Tetragonal Sr2Pd4Si3 from first principles

This crystal was derived from Sr2Pt4Si3 (I-4m2; itself a constructed crystal) by replacing Pt by Pd.

The geometry is from r2SCAN (VASP, 450 eV cutoff) under symmetry constraints. Values from PBEsol (VASP) and the machine-learned potential PET-OMat-S follow a separate relaxation.

Computing times, on virtual CPUs of a shared Intel Xeon server
Method | k-points | One run
r2SCAN (VASP) | 7×7×7 | not given
PBEsol (VASP) | 7×7×7 | not given
OFR2 (VASP) | 7×7×7 | not given
PET-OMat-S | n/a | under 1 s on 1 CPU
PBEsol+DMFT (w2dynamics) | 8×8×8 | 8.8 min on 8 CPUs
One run is the wall time to compute the 9-atom cell from scratch, at fixed geometry with those k-points, plus any analysis of its bands, orbitals and charges, which differs between methods. DMFT's k-points and times are for primitive cells, which can have fewer atoms, and one run covers its bands and all the iterations of its loop.

In a related crystal, the density of states at E_F still moved on a denser k-mesh. The density of states is a broadened average over interpolated bands, and can be 20% or more from the value at the Fermi level itself.

Property | r2SCAN | PBEsol | PET-OMat-S
Formation energy (eV/atom) | −0.704 | −0.689 | −0.696
Volume per atom (Å³) | 20.08 | 19.52 | 20.33
Bulk modulus (GPa) | n/a | n/a | 81
Density of states at E_F (states/eV per atom) | 0.64 | 0.71 | n/a

It has no band gap in r2SCAN. Dynamical mean-field theory (PBEsol+DMFT in w2dynamics; U = 5.1 eV and J = 0.7 eV on Pd d) describes the paramagnet at 600 K. Such results depend on U and J. The paramagnet is a Fermi liquid. It has a mass enhancement of 1.0 and no large unscreened d moment.

At 0 K, PET-OMat-S finds a vibration that is very soft or unstable.

The crystal is tetragonal (I-4m2). Its primitive cell in JSON:
{"lattice_angstrom": [[0.0, -4.3464, 0.0], [-4.3464, 0.0, 0.0], [2.1732, -2.1732, -9.564]], "species": ["Si", "Si", "Si", "Sr", "Sr", "Pd", "Pd", "Pd", "Pd"], "fractional": [[0.25, 0.25, 0.5], [0.4331, 0.5669, 0.1337], [0.5669, 0.4331, 0.8663], [0.1272, 0.8728, 0.7456], [0.8728, 0.1272, 0.2544], [0.3062, 0.6938, 0.3876], [0.6938, 0.3062, 0.6124], [0.5027, 0.9973, 0.9945], [0.9973, 0.5027, 0.0055]]}